Relaxed surfaces of Te3Cs2Rb6K6Si4F24 (R-3m)

Miller indices refer to the conventional cell with roughly a = 5.9 Å, c = 102.9 Å. A slab's termination, or an adsorbate's site, needn't be the most stable one. Unless it was free, the lattice is the bulk crystal's, which may come from another functional.

A (0001) slab (2 Cs, 24 F, 6 K, 6 Rb, 4 Si and 3 Te atoms), relaxed in r2SCAN:
45
Lattice="5.8834 0 0 -2.9417 5.0952 0 0 0 48.0772" pbc="T T F"
Cs 0 0 8.202
Te 0 3.397 9.75
Rb 2.942 1.698 11.09
Rb 0 3.397 13.492
F 1.742 1.006 13.763
F 4.141 1.006 13.763
F 2.942 3.083 13.763
Si 2.942 1.698 14.749
F 2.942 0.315 15.728
F 1.744 2.39 15.728
F 4.139 2.39 15.728
Rb 0 0 15.912
K 2.942 1.698 18.309
F 0 1.39 18.493
F -1.738 4.4 18.493
F 1.738 4.4 18.493
Si 0 0 19.471
F 1.204 0.695 20.442
F 4.679 0.695 20.442
F 2.942 3.704 20.442
K 0 3.397 20.534
K 0 0 22.925
Te 0 3.397 24.039
K 2.942 1.698 25.153
K 0 3.397 27.543
F 1.737 1.003 27.635
F 4.146 1.003 27.635
F 2.942 3.089 27.635
Si 2.942 1.698 28.606
F 2.942 0.308 29.584
F 1.738 2.393 29.584
F 4.146 2.393 29.584
K 0 0 29.768
Rb 2.942 1.698 32.165
F 0 1.383 32.349
F -1.744 4.404 32.349
F 1.744 4.404 32.349
Si 0 0 33.328
F 1.199 0.693 34.315
F 4.684 0.693 34.315
F 2.942 3.71 34.315
Rb 0 3.397 34.585
Rb 0 0 36.987
Te 0 3.397 38.327
Cs 2.942 1.698 39.875

A (10-17) slab (6 Cs, 72 F, 18 K, 18 Rb, 12 Si and 9 Te atoms), relaxed in r2SCAN:
135
Lattice="5.8834 0 0 -2.9417 36.1538 0 0 0 28.6943" pbc="T T F"
Cs 2.942 12.227 7.821
Rb 0 6.658 8.208
Rb 0 17.776 8.224
Rb 2.942 1.541 8.384
F 2.942 18.109 8.415
F 1.209 3.919 8.488
F 4.675 3.919 8.488
F 1.737 20.207 8.538
F 4.147 20.207 8.538
F 0 1.823 8.555
K 2.942 22.863 8.736
F 0 23.127 8.744
K 0 27.777 8.704
F -1.216 35.055 8.744
F 1.216 35.055 8.744
F -1.215 25.214 8.783
F 1.215 25.214 8.783
K 2.942 32.791 8.78
F 0 32.97 8.819
Te 0 14.192 9.175
Te 2.942 8.499 9.266
Si 2.942 19.45 9.445
Si 0 3.25 9.463
Si 0 24.503 9.72
Te 2.942 29.436 9.7
Si 0 34.397 9.721
F 0 4.668 10.417
F 1.743 18.703 10.405
F 4.141 18.703 10.405
F 1.197 2.585 10.481
F 4.687 2.585 10.481
F 2.942 20.781 10.524
Cs 0 10.488 10.551
Rb 2.942 15.948 10.564
Rb 2.942 5.012 10.669
F -1.203 23.795 10.707
F 1.203 23.795 10.707
F 0 25.867 10.742
F -1.204 33.743 10.741
F 1.204 33.743 10.741
F 0 35.814 10.662
Rb 0 21.065 10.794
K 2.942 36.116 10.818
K 2.942 26.096 10.903
K 0 31.111 10.883
Rb 2.942 8.458 13.041
Cs 0 13.917 13.013
Rb 0 3.339 13.088
Rb 2.942 19.352 13.115
K 0 24.447 13.236
K 2.942 29.438 13.235
K 0 34.503 13.197
F 1.204 0.648 13.34
F 4.679 0.648 13.34
F 2.942 3.633 13.33
F 1.742 5.717 13.326
F 4.141 5.717 13.326
F 0 19.692 13.407
F -1.198 21.776 13.409
F 1.198 21.776 13.409
F 2.942 24.749 13.398
F -1.738 26.822 13.387
F 1.738 26.822 13.387
F 2.942 34.729 13.351
Si 2.942 5.021 14.307
Te 2.942 15.879 14.32
Te 0 31.127 14.347
Si 2.942 36.116 14.324
Te 0 10.222 14.374
Si 0 21.08 14.388
Si 2.942 26.139 14.37
F 0 1.352 15.296
F 1.744 4.325 15.285
F 4.139 4.325 15.285
F 2.942 6.409 15.288
F 2.942 27.526 15.343
F -1.738 35.433 15.307
F 1.738 35.433 15.307
F -1.2 20.384 15.368
F 1.2 20.384 15.368
F 0 22.468 15.364
F -1.738 25.453 15.354
F 1.738 25.453 15.354
K 2.942 1.654 15.458
K 0 27.751 15.498
K 2.942 32.817 15.459
Rb 0 6.749 15.579
Rb 2.942 22.762 15.606
Cs 2.942 12.183 15.682
Rb 0 17.643 15.653
K 0 0.005 17.791
K 0 31.144 17.811
Rb 2.942 5.036 17.9
K 2.942 26.139 17.876
F 2.942 0.234 17.953
F 1.739 2.306 17.987
F 4.145 2.306 17.987
Rb 0 21.089 18.025
F 0 26.44 18.032
F -1.204 28.512 17.953
F 1.204 28.512 17.953
Rb 0 10.152 18.13
Cs 2.942 15.613 18.144
F 0 5.319 18.171
F -1.745 23.516 18.213
F 1.745 23.516 18.213
F 1.199 7.398 18.289
F 4.684 7.398 18.289
F 2.942 21.432 18.277
Si 2.942 1.598 18.975
Si 0 27.858 18.973
Te 2.942 32.819 18.994
Si 0 6.651 19.249
Si 2.942 22.851 19.232
Te 0 17.602 19.428
Te 2.942 11.909 19.519
F 1.727 0.887 19.911
F 4.157 0.887 19.911
F 0 29.285 19.875
K 2.942 29.463 19.914
F 2.942 2.974 19.95
K 0 3.238 19.958
F -1.216 27.2 19.951
F 1.216 27.2 19.951
K 0 34.477 19.991
F 2.942 24.278 20.139
F 1.205 5.894 20.156
F 4.679 5.894 20.156
F -1.733 22.181 20.206
F 1.733 22.181 20.206
F 0 7.992 20.279
Rb 0 24.56 20.31
Rb 2.942 8.325 20.47
Rb 2.942 19.443 20.486
Cs 0 13.874 20.874

A (1 0 -1 10) slab (6 Cs, 72 F, 18 K, 18 Rb, 12 Si and 9 Te atoms), relaxed in r2SCAN with the first 63 atoms held:
135
Lattice="5.8834 0 0 0 38.1341 0 0 0 30.9591" pbc="T T F"
F 1.738 23.643 12.49
F 4.146 23.643 12.49
K 0 25.919 12.479
Te 2.942 14.003 12.715
Rb 2.942 6.302 12.752
F 0 20.719 12.816
Rb 2.942 21.024 13.017
F 1.199 18.651 13.073
F 4.684 18.651 13.073
F 1.742 3.598 13.324
F 4.141 3.598 13.324
Rb 0 1.225 13.38
F 2.942 1.53 13.581
Rb 0 15.947 13.645
Te 0 8.246 13.682
K 2.942 34.464 13.919
F 1.204 36.74 13.907
F 4.68 36.74 13.907
F 0 34.685 14.153
Si 2.942 3.024 14.383
Cs 2.942 10.408 14.504
K 0 29.57 14.456
F 1.204 27.039 14.939
F 4.679 27.039 14.939
K 2.942 24.682 14.991
Si 0 36.174 14.965
F 2.942 4.523 15.184
F 0 24.984 15.185
Rb 0 4.9 15.346
F 1.744 2.454 15.438
F 4.139 2.454 15.438
F 1.744 22.064 15.521
F 4.139 22.064 15.521
Te 2.942 31.326 15.48
Rb 0 19.618 15.613
F 2.942 19.995 15.775
F 0 37.669 15.774
Si 0 26.478 15.994
F 1.204 35.614 16.02
F 4.679 35.614 16.02
K 2.942 37.971 15.968
Cs 2.942 14.111 16.456
K 0 33.083 16.503
Si 2.942 21.495 16.576
F 0 27.968 16.807
K 2.942 28.188 17.04
F 1.204 25.912 17.052
F 4.68 25.912 17.052
Rb 0 8.572 17.314
Te 0 16.273 17.277
F 2.942 22.988 17.378
F 1.742 20.921 17.635
F 4.141 20.921 17.635
Rb 0 23.293 17.579
Rb 2.942 3.495 17.942
F 1.199 5.867 17.886
F 4.684 5.867 17.886
F 0 3.8 18.143
Te 2.942 10.515 18.244
Rb 2.942 18.216 18.207
F 1.738 0.875 18.469
F 4.146 0.875 18.469
K 0 36.733 18.481
Rb 0 3.823 8.086
F 1.207 1.209 8.719
F 4.676 1.209 8.719
Rb 2.942 37.029 8.817
F 0 37.271 9.014
Te 2.942 5.686 9.102
F 1.726 34.472 9.453
F 4.158 34.472 9.453
K 0 32.274 9.688
Si 0 0.651 9.766
Cs 0 7.759 9.782
F 2.942 32.41 9.751
K 2.942 27.37 10.07
F 1.728 24.832 10.421
F 4.156 24.832 10.421
Si 2.942 33.924 10.495
F 0 2.162 10.557
F 2.942 22.751 10.624
K 0 22.475 10.687
F 1.196 0.1 10.848
F 4.687 0.1 10.848
Rb 2.942 2.503 10.792
F 1.205 19.796 10.965
F 4.678 19.796 10.965
Te 0 29.071 10.955
Rb 2.942 17.377 11.089
F 0 17.713 11.22
F 2.942 35.432 11.282
Si 2.942 24.234 11.429
K 0 35.733 11.459
F 1.738 33.383 11.58
F 4.146 33.383 11.58
Cs 0 11.921 11.765
Si 0 19.221 11.995
K 2.942 30.83 12.022
F 2.942 25.702 12.299
F 2.942 36.951 18.66
K 2.942 31.823 18.937
Si 0 5.298 18.964
Cs 0 12.597 19.194
F 1.738 29.269 19.379
F 4.146 29.269 19.379
Si 2.942 0.284 19.53
K 0 26.92 19.5
F 0 6.805 19.739
F 2.942 27.221 19.677
Rb 2.942 7.142 19.87
F 1.205 4.722 19.994
F 4.678 4.722 19.994
Te 0 33.581 20.005
F 1.196 24.419 20.111
F 4.687 24.419 20.111
Rb 2.942 22.016 20.167
F 2.942 1.768 20.335
K 0 2.043 20.272
F 0 22.357 20.402
Si 2.942 28.728 20.464
F 1.728 37.82 20.538
F 4.156 37.82 20.538
K 2.942 35.282 20.889
Cs 0 16.76 21.177
Si 0 23.867 21.194
F 2.942 30.242 21.209
K 0 30.378 21.271
F 1.726 28.18 21.506
F 4.158 28.18 21.506
Te 2.942 18.832 21.857
F 0 25.381 21.945
Rb 2.942 25.623 22.142
F 1.207 23.309 22.24
F 4.676 23.309 22.24
Rb 0 20.695 22.874

A (11-20) slab (8 Cs, 96 F, 24 K, 24 Rb, 16 Si and 12 Te atoms), relaxed in r2SCAN:
180
Lattice="10.1904 0 0 3.3968 34.1431 0 0 0 27.6138" pbc="T T F"
F 7.516 10.347 8.208
F 6.071 23.797 8.208
F 6.101 8.344 8.297
F 7.486 25.799 8.297
F 2.665 3.642 8.522
F 4.106 5.618 8.465
F 9.481 28.525 8.465
F 10.922 30.501 8.522
Cs 3.428 15.899 8.99
Cs 10.159 18.244 8.99
Rb 6.895 12.969 9.275
Te 10.208 14.398 9.321
Te 3.379 19.745 9.321
Rb 6.692 21.174 9.275
Rb 3.472 8.192 9.411
Si 6.807 9.397 9.393
F 5.421 10.382 9.398
Rb 10.108 10.751 9.357
Rb 3.479 23.392 9.357
F 8.166 23.761 9.398
Si 6.78 24.746 9.393
Rb 10.115 25.951 9.411
F 8.186 8.417 9.493
F 5.402 25.726 9.493
K 3.23 1.257 9.641
Si 3.39 4.661 9.639
K 6.581 5.969 9.649
K 7.006 28.175 9.649
Si 10.197 29.482 9.639
K 10.357 32.886 9.641
Te 0 0 9.709
K 10.369 3.455 9.675
F 4.768 3.673 9.712
F 2.008 5.653 9.669
F 11.579 28.491 9.669
F 8.819 30.47 9.712
K 3.218 30.689 9.675
F 7.497 10.433 10.594
F 6.09 23.71 10.594
F 6.107 8.475 10.675
F 7.481 25.668 10.675
F 4.091 5.668 10.849
F 9.496 28.476 10.849
F 2.69 3.723 10.904
F 10.897 30.42 10.904
F 2.386 10.457 11.043
F 11.202 23.686 11.043
F 7.802 3.735 11.123
F 9.186 5.676 11.124
F 1.002 8.505 11.058
F 12.585 25.638 11.058
F 4.401 28.467 11.124
F 5.785 30.408 11.123
Te 5.087 14.385 12.109
Te 8.501 19.758 12.109
Te 5.095 0 12.3
Si 8.488 4.71 12.33
F 7.097 5.69 12.33
F 3.078 8.501 12.261
Si 1.697 9.485 12.256
F 10.504 10.47 12.262
Rb 5.124 10.694 12.318
Rb 1.669 13.159 12.328
Cs 8.546 15.854 12.33
Cs 5.041 18.289 12.33
Rb 11.918 20.984 12.328
Rb 8.463 23.449 12.318
F 3.084 23.673 12.262
Si 11.89 24.658 12.256
F 10.509 25.642 12.261
F 6.49 28.453 12.33
Si 5.099 29.433 12.33
K 5.109 3.566 12.431
F 9.878 3.729 12.351
K 1.703 5.918 12.403
Rb 8.49 8.309 12.367
Rb 5.097 25.834 12.367
K 11.884 28.225 12.403
F 3.71 30.414 12.351
K 8.478 30.577 12.431
K 8.465 1.217 12.451
K 5.122 32.926 12.451
F 2.395 10.472 13.45
F 11.193 23.672 13.45
F 7.783 3.737 13.527
F 9.179 5.691 13.527
F 1.009 8.505 13.459
F 12.578 25.638 13.459
F 4.408 28.452 13.527
F 5.804 30.406 13.527
F 2.688 3.737 14.087
F 4.084 5.691 14.087
F 9.503 28.452 14.087
F 10.899 30.406 14.087
F 6.104 8.505 14.155
F 7.49 10.472 14.164
F 6.097 23.672 14.164
F 7.483 25.638 14.155
K 3.37 1.217 15.163
K 10.204 3.566 15.183
K 6.798 5.918 15.211
Rb 3.395 8.309 15.247
Rb 10.192 25.834 15.247
K 6.789 28.225 15.211
K 3.383 30.577 15.183
K 10.217 32.926 15.163
Te 0 0 15.314
F 4.782 3.729 15.262
Si 3.393 4.71 15.284
F 2.002 5.69 15.284
Rb 10.219 10.694 15.295
Rb 6.765 13.159 15.286
Cs 3.451 15.854 15.283
Cs 10.136 18.289 15.283
Rb 6.823 20.984 15.286
Rb 3.368 23.449 15.295
F 11.585 28.453 15.284
Si 10.194 29.433 15.284
F 8.805 30.414 15.262
F 8.174 8.501 15.353
Si 6.793 9.485 15.358
F 5.408 10.47 15.352
F 8.179 23.673 15.352
Si 6.795 24.658 15.358
F 5.414 25.642 15.353
Te 10.182 14.385 15.505
Te 3.405 19.758 15.505
F 2.707 3.735 16.491
F 4.091 5.676 16.49
F 9.496 28.467 16.49
F 10.88 30.408 16.491
F 6.097 8.505 16.556
F 7.481 10.457 16.571
F 6.106 23.686 16.571
F 7.49 25.638 16.556
F 7.786 3.723 16.71
F 5.802 30.42 16.71
F 9.186 5.668 16.765
F 4.401 28.476 16.765
F 1.011 8.475 16.939
F 12.576 25.668 16.939
F 2.402 10.433 17.02
F 11.186 23.71 17.02
Te 5.095 0 17.904
K 5.274 3.455 17.939
F 9.863 3.673 17.901
F 7.103 5.653 17.945
F 6.484 28.491 17.945
F 3.724 30.47 17.901
K 8.313 30.689 17.939
K 8.325 1.257 17.973
Si 8.485 4.661 17.974
K 1.486 5.969 17.965
K 12.102 28.175 17.965
Si 5.102 29.482 17.974
K 5.262 32.886 17.973
F 3.09 8.417 18.121
F 10.497 25.726 18.121
Rb 8.568 8.192 18.203
Si 1.712 9.397 18.221
F 10.517 10.382 18.215
F 3.071 23.761 18.215
Si 11.875 24.746 18.221
Rb 5.02 25.951 18.203
Rb 5.013 10.751 18.256
Rb 1.8 12.969 18.339
Te 5.113 14.398 18.293
Te 8.474 19.745 18.293
Rb 11.788 21.174 18.339
Rb 8.574 23.392 18.256
Cs 8.524 15.899 18.624
Cs 5.064 18.244 18.624
F 7.76 3.642 19.092
F 9.202 5.618 19.149
F 4.386 28.525 19.149
F 5.827 30.501 19.092
F 1.006 8.344 19.317
F 12.581 25.799 19.317
F 2.421 10.347 19.406
F 11.166 23.797 19.406

A (0001) slab (4 Cs, 48 F, 12 K, 12 Rb, 8 Si and 6 Te atoms), relaxed in r2SCAN with the first 46 atoms held:
90
Lattice="5.8834 0 0 -2.9417 5.0952 0 0 0 82.2203" pbc="T T F"
Te 0 3.397 24.039
K 2.942 1.698 25.155
K 0 3.397 27.543
F 1.737 1.003 27.637
F 4.146 1.003 27.637
F 2.942 3.089 27.637
Si 2.942 1.698 28.608
F 2.942 0.308 29.586
F 1.738 2.393 29.586
F 4.146 2.393 29.586
K 0 0 29.77
Rb 2.942 1.698 32.166
F 0 1.383 32.35
F -1.744 4.404 32.35
F 1.744 4.404 32.35
Si 0 0 33.33
F 1.199 0.693 34.315
F 4.684 0.693 34.315
F 2.942 3.71 34.315
Rb 0 3.397 34.58
Rb 0 0 36.991
Te 0 3.397 38.317
Cs 2.942 1.698 39.887
Cs 0 3.397 42.333
Te 2.942 1.698 43.903
Rb 0 0 45.229
Rb 2.942 1.698 47.64
F 0 1.385 47.905
F -1.742 4.403 47.905
F 1.742 4.403 47.905
Si 0 0 48.89
F 1.198 0.691 49.871
F 4.686 0.691 49.871
F 2.942 3.712 49.871
Rb 0 3.397 50.054
K 0 0 52.45
F -1.204 2.702 52.634
F 1.204 2.702 52.634
F 0 4.787 52.634
Si 0 3.397 53.612
F 0 2.006 54.584
F -1.204 4.092 54.584
F 1.204 4.092 54.584
K 2.942 1.698 54.677
K 0 3.397 57.065
Te 2.942 1.698 58.182
Cs 0 0 8.202
Te 0 3.397 9.75
Rb 2.942 1.698 11.09
Rb 0 3.397 13.492
F 1.742 1.006 13.763
F 4.141 1.006 13.763
F 2.942 3.083 13.763
Si 2.942 1.698 14.749
F 2.942 0.315 15.728
F 1.744 2.39 15.728
F 4.139 2.39 15.728
Rb 0 0 15.912
K 2.942 1.698 18.309
F 0 1.39 18.493
F -1.738 4.4 18.493
F 1.738 4.4 18.493
Si 0 0 19.471
F 1.204 0.695 20.442
F 4.679 0.695 20.442
F 2.942 3.704 20.442
K 0 3.397 20.534
K 0 0 22.925
K 0 0 59.296
K 2.942 1.698 61.686
F 0 1.391 61.778
F -1.737 4.4 61.778
F 1.737 4.4 61.778
Si 0 0 62.749
F 1.204 0.695 63.728
F 4.68 0.695 63.728
F 2.942 3.705 63.728
K 0 3.397 63.911
Rb 0 0 66.308
F -1.198 2.705 66.492
F 1.198 2.705 66.492
F 0 4.78 66.492
Si 0 3.397 67.472
F 0 2.012 68.458
F -1.199 4.089 68.458
F 1.199 4.089 68.458
Rb 2.942 1.698 68.728
Rb 0 3.397 71.13
Te 2.942 1.698 72.47
Cs 0 0 74.018
